Relaxed structures: P4132 Mo3Al2C(100) on P-4m2 HgCdTe2(001) [zincblende (100)]

1 cell of Mo3Al2C(100) on 2 of HgCdTe2(001), with [001] along [110]; the film is strained by −4.8% and −4.8% in the plane and +6.2% along its normal. The learned potential PET-MAD placed the film on the substrate, for up to three pairs of terminations. DFT then relaxed up to 6 Å on each side of the interface, with the rest of the substrate held and the rest of the film rigid, and the same atoms of each slab alone.

The interface (14 Al, 7 C, 8 Cd, 8 Hg, 21 Mo and 16 Te atoms), relaxed in r2SCAN+rVV10:
74
Lattice="4.6089 4.6089 0 -4.6089 4.6089 0 0 0 50.4" pbc="T T F"
Hg 0.001 0.001 6.789
Te -0.002 2.632 6.907
Te 0.002 6.585 6.897
Cd -2.3 6.905 8.598
Cd 2.303 6.905 8.6
Te -2.317 4.601 10.232
Te 2.315 4.601 10.233
Hg 0 0 11.88
Hg 0 4.609 11.88
Te 0 2.304 13.525
Te 0 6.913 13.525
Cd -2.305 2.304 15.157
Cd 2.305 2.304 15.157
Te -2.304 4.609 16.789
Te 2.304 4.609 16.789
Hg 0 0 18.435
Hg 0 4.609 18.435
Te 0 2.304 20.081
Te 0 6.913 20.081
Cd -2.305 2.304 21.712
Cd 2.305 2.304 21.712
Te -2.304 4.609 23.344
Te 2.304 4.609 23.344
Hg 0 0 24.99
Hg 0 4.609 24.99
Te 0.107 2.29 26.626
Te -0.01 6.928 26.627
Cd 2.364 6.722 28.127
Cd 2.388 2.631 28.375
Te -2.066 4.598 29.666
Hg 1.515 4.745 29.925
Te -0.276 1.543 30.96
Al 0.176 6.894 31.599
Mo -0.545 4.302 31.931
C 1.433 4.089 32.325
Mo -3.161 4.483 32.279
Al -2.079 2.191 32.86
Mo 3.324 4.236 32.932
Al -1.352 6.247 33.543
Mo 0.741 2.464 33.586
C 0.457 0.472 34.076
Mo 0.997 5.027 34.272
Al -1.392 3.892 34.598
Mo 0.651 7.736 34.713
Mo 3.442 5.763 35.379
Al 2.634 3.214 35.463
Mo -3.18 5.509 35.977
C 1.455 6.182 35.973
Al 0.267 3.263 36.409
Mo -0.556 5.8 36.506
Mo -2.433 3.09 37.239
Al -0.357 8.494 37.303
C -2.109 5.068 37.795
Mo 1.898 5.068 37.787
Al -0.347 1.639 38.244
Mo 2.192 2.43 38.338
Mo -0.542 4.316 39.021
Al 0.258 6.843 39.134
C 1.436 3.98 39.583
Mo -3.168 4.598 39.621
Al -2.007 2.24 40.033
Mo 3.416 4.309 40.136
Mo 0.663 2.412 40.777
Al -1.371 6.271 40.961
C 0.258 0.422 41.422
Mo 0.984 5.004 41.397
Al -1.364 3.86 41.827
Mo 0.746 7.678 41.981
Mo 3.252 5.925 42.557
Al 2.771 3.326 42.937
Mo -3.083 5.54 42.889
C 1.397 6.11 43.27
Mo -0.48 5.694 43.552
Al 0.261 3.139 43.668

The strained slab of P4132 Mo3Al2C(100) alone (14 Al, 7 C and 21 Mo atoms), relaxed in r2SCAN+rVV10:
42
Lattice="4.6089 4.6089 0 -4.6089 4.6089 0 0 0 25.6" pbc="T T F"
Al 0.3 7.023 6.794
Mo -0.475 4.435 7.004
C 1.402 4.014 7.273
Al -1.794 2.18 7.647
Mo -3.015 4.583 7.699
Mo 3.236 4.171 8.02
Mo 0.803 2.408 8.543
Al -1.307 6.266 8.704
C 0.245 0.478 9.12
Mo 1.022 5.113 9.122
Al -1.304 3.841 9.609
Mo 0.718 7.694 9.727
Mo -1.147 1.187 10.455
Al 2.642 3.254 10.521
Mo -3.115 5.494 10.917
C 1.459 6.123 10.975
Al 0.297 3.26 11.445
Mo -0.513 5.798 11.53
Mo -2.417 3.096 12.219
Al -0.318 8.495 12.337
C -2.092 5.055 12.804
Mo 1.915 5.054 12.796
Al -0.33 1.625 13.253
Mo 2.209 2.417 13.347
Mo -0.525 4.303 14.03
Al 0.275 6.83 14.143
C 1.452 3.967 14.592
Mo -3.151 4.585 14.63
Al -1.99 2.227 15.042
Mo 3.433 4.296 15.145
Mo 0.68 2.398 15.786
Al -1.354 6.258 15.97
C 0.275 0.409 16.431
Mo 1 4.991 16.406
Al -1.347 3.847 16.836
Mo 0.763 7.664 16.99
Mo 3.269 5.912 17.566
Al 2.788 3.313 17.946
Mo -3.067 5.526 17.898
C 1.414 6.097 18.279
Mo -0.463 5.68 18.561
Al 0.278 3.125 18.677

The interface (14 Al, 7 C, 8 Cd, 8 Hg, 21 Mo and 16 Te atoms), relaxed in r2SCAN+rVV10:
74
Lattice="4.6089 4.6089 0 -4.6089 4.6089 0 0 0 50.4" pbc="T T F"
Hg 0.001 0.001 6.858
Te -0.002 2.632 6.976
Te 0.002 6.585 6.966
Cd -2.3 6.905 8.667
Cd 2.303 6.905 8.669
Te -2.317 4.601 10.301
Te 2.315 4.601 10.302
Hg 0 0 11.949
Hg 0 4.609 11.949
Te 0 2.304 13.594
Te 0 6.913 13.594
Cd -2.305 2.304 15.226
Cd 2.305 2.304 15.226
Te -2.304 4.609 16.858
Te 2.304 4.609 16.858
Hg 0 0 18.504
Hg 0 4.609 18.504
Te 0 2.304 20.15
Te 0 6.913 20.15
Cd -2.305 2.304 21.781
Cd 2.305 2.304 21.781
Te -2.304 4.609 23.413
Te 2.304 4.609 23.413
Hg 0 0 25.059
Hg 0 4.609 25.059
Te 0.063 2.342 26.707
Te -0.004 6.91 26.685
Cd -2.265 2.68 28.265
Cd -2.305 6.876 28.457
Te 3.506 4.601 29.817
Hg -2.713 4.649 30.122
Te 0.349 5.284 30.276
Al -2.292 6.775 31.536
Mo 0.187 7.604 31.78
Al -1.706 2.9 32.052
Mo 2.227 4.849 32.333
C 4.178 4.633 32.916
Mo -0.407 5.103 32.892
Al 0.648 2.76 33.374
Mo -3.076 4.865 33.455
Al 1.454 6.793 34.133
Mo -1.155 7.564 34.177
Mo -0.873 0.956 34.75
C -1.442 5.591 34.699
Al 1.356 4.428 35.152
Mo -1.198 3.637 35.336
Mo 1.56 1.685 35.987
Al 0.775 8.378 36.054
Mo -0.415 6.051 36.534
C -0.418 2.038 36.553
Al 3.008 3.798 36.984
Mo 2.198 6.315 37.122
Mo 0.303 3.619 37.819
Al -2.224 4.415 37.932
Mo 0.036 0.998 38.388
C 0.579 5.572 38.386
Al -2.21 6.763 38.823
Mo 0.338 7.542 38.921
Mo 2.176 4.841 39.584
Al -1.606 2.785 39.728
C 4.183 4.463 40.105
Mo -0.403 5.121 40.273
Al 0.778 2.82 40.651
Mo -3.064 4.847 40.773
Mo -1.182 7.567 41.367
Al 1.373 6.809 41.574
Mo -0.881 1.039 41.775
C -1.571 5.551 42.011
Al 1.542 4.395 42.573
Mo -1.054 3.545 42.683
Mo 1.478 1.757 43.152
Al 0.448 8.529 43.414
Mo -0.329 5.998 43.456
C -0.429 1.876 43.624

The strained slab of P4132 Mo3Al2C(100) alone (14 Al, 7 C and 21 Mo atoms), relaxed in r2SCAN+rVV10:
42
Lattice="4.6089 4.6089 0 -4.6089 4.6089 0 0 0 25.6" pbc="T T F"
Al -2.124 6.462 6.74
Mo 0.217 7.459 7.125
Al -1.686 3.006 7.413
Mo 2.225 4.92 7.67
C 4.217 4.644 7.863
Mo -0.298 5.18 8.252
Al 0.773 2.793 8.456
Mo -3.145 4.853 8.767
Mo -1.042 7.672 9.359
Al 1.471 6.838 9.465
Mo -0.828 1.076 9.76
C -1.494 5.685 9.865
Al 1.421 4.429 10.358
Mo -1.16 3.665 10.525
Mo 1.607 1.752 11.186
Al -3.82 3.854 11.287
C -0.388 2.017 11.694
Mo -0.343 6.085 11.664
Al 3.05 3.834 12.2
Mo 2.245 6.356 12.292
Mo 0.338 3.643 13.001
Al -2.189 4.439 13.113
Mo 0.072 1.021 13.57
C 0.614 5.596 13.568
Al -2.175 6.786 14.005
Mo 0.373 7.566 14.103
Mo 2.211 4.864 14.765
Al -1.571 2.808 14.909
C 4.218 4.487 15.286
Mo -0.368 5.145 15.455
Al 0.813 2.843 15.833
Mo -3.029 4.87 15.955
Mo -1.147 7.59 16.549
Al 1.408 6.833 16.755
Mo -0.846 1.063 16.956
C -1.536 5.575 17.192
Al 1.577 4.419 17.755
Mo -1.019 3.569 17.865
Mo 1.513 1.781 18.334
Mo -0.294 6.022 18.637
Al 0.483 8.553 18.595
C -0.394 1.9 18.805

The interface (14 Al, 7 C, 8 Cd, 8 Hg, 21 Mo and 16 Te atoms), relaxed in r2SCAN+rVV10:
74
Lattice="4.6089 4.6089 0 -4.6089 4.6089 0 0 0 50.4" pbc="T T F"
Hg 0.001 0.001 6.796
Te -0.002 2.632 6.914
Te 0.002 6.585 6.903
Cd -2.3 6.905 8.604
Cd 2.303 6.905 8.607
Te -2.317 4.601 10.238
Te 2.315 4.601 10.239
Hg 0 0 11.886
Hg 0 4.609 11.886
Te 0 2.304 13.532
Te 0 6.913 13.532
Cd -2.305 2.304 15.163
Cd 2.305 2.304 15.163
Te -2.304 4.609 16.795
Te 2.304 4.609 16.795
Hg 0 0 18.441
Hg 0 4.609 18.441
Te 0 2.304 20.087
Te 0 6.913 20.087
Cd -2.305 2.304 21.719
Cd 2.305 2.304 21.719
Te -2.304 4.609 23.35
Te 2.304 4.609 23.35
Hg 0 0 24.996
Hg 0 4.609 24.996
Te -0.34 6.889 26.631
Te 0.34 2.345 26.656
Cd 2.314 6.713 27.281
Te 2.515 4.87 29.402
Cd -0.86 6.903 29.416
Hg 0.419 2.985 29.789
Te -2.836 3.753 30.157
C -1.1 6.552 31.546
Mo -1.336 1.833 31.644
Al 1.249 1.309 31.775
Mo -0.913 4.621 32.099
Mo 0.69 7.086 32.646
Al 1.656 4.575 32.651
C -1.891 3.079 33.145
Mo -1.734 6.941 33.522
Al 4.087 4.723 33.571
Mo 0.113 2.73 33.875
Mo -2.499 4.542 34.479
Al 0.065 5.313 34.607
Mo 2.373 6.48 34.887
C 1.622 1.916 35.129
Al 0.026 7.711 35.489
Mo 2.06 3.912 35.69
Mo 0.131 1.13 36.304
Al -0.653 3.694 36.421
C 2.758 5.56 36.846
Mo -1.78 6.086 36.819
Al -3.009 3.723 37.346
Mo 0.807 5.804 37.459
Mo 3.541 3.915 38.134
Al 1.019 3.136 38.247
Mo -1.345 1.957 38.664
C -0.77 6.551 38.727
Al -3.611 5.381 39.142
Mo -1.075 4.574 39.26
Mo 0.831 7.328 39.914
Al 1.602 4.796 40.086
C -1.816 2.97 40.511
Mo -1.837 7.016 40.561
Mo 0.161 2.685 41.011
Al 3.984 4.723 40.986
Mo -2.568 4.644 41.69
Al -0.056 5.426 41.953
Mo 2.332 6.532 42.264
C 1.735 1.966 42.433
Mo 2.071 3.911 42.787
Al 0.126 7.84 43
Mo 0.026 1.272 43.323
Al -0.82 3.682 43.669

The strained slab of P4132 Mo3Al2C(100) alone (14 Al, 7 C and 21 Mo atoms), relaxed in r2SCAN+rVV10:
42
Lattice="4.6089 4.6089 0 -4.6089 4.6089 0 0 0 25.6" pbc="T T F"
Al 1.42 1.862 6.545
C -1.122 6.589 6.706
Mo -1.183 1.798 6.946
Mo -0.895 4.716 7.268
Mo 0.713 7.092 7.718
Al 1.675 4.611 7.817
C -1.936 3.151 8.195
Al 4.161 4.724 8.747
Mo -1.718 6.989 8.687
Mo 0.098 2.752 8.986
Mo -2.446 4.521 9.646
Al 0.087 5.341 9.734
Mo 2.414 6.491 10.011
C 1.606 1.908 10.211
Al 0.05 7.723 10.645
Mo 2.052 3.919 10.852
Mo 0.148 1.161 11.434
Al -0.633 3.722 11.564
Mo -1.769 6.122 11.935
C 2.775 5.591 11.972
Al -2.991 3.749 12.484
Mo 0.825 5.83 12.597
Mo 3.559 3.941 13.272
Al 1.037 3.162 13.384
Mo -1.326 1.983 13.802
C -0.751 6.577 13.864
Al -3.593 5.407 14.28
Mo -1.057 4.599 14.397
Mo 0.849 7.354 15.052
Al 1.62 4.822 15.224
C -1.797 2.996 15.649
Mo -1.819 7.042 15.699
Mo 0.18 2.711 16.149
Al 4.002 4.749 16.124
Mo -2.55 4.67 16.828
Al -0.038 5.452 17.091
Mo 2.35 6.558 17.402
C 1.754 1.992 17.57
Mo 2.089 3.937 17.925
Al 0.144 7.866 18.138
Mo 0.044 1.298 18.46
Al -0.801 3.708 18.807
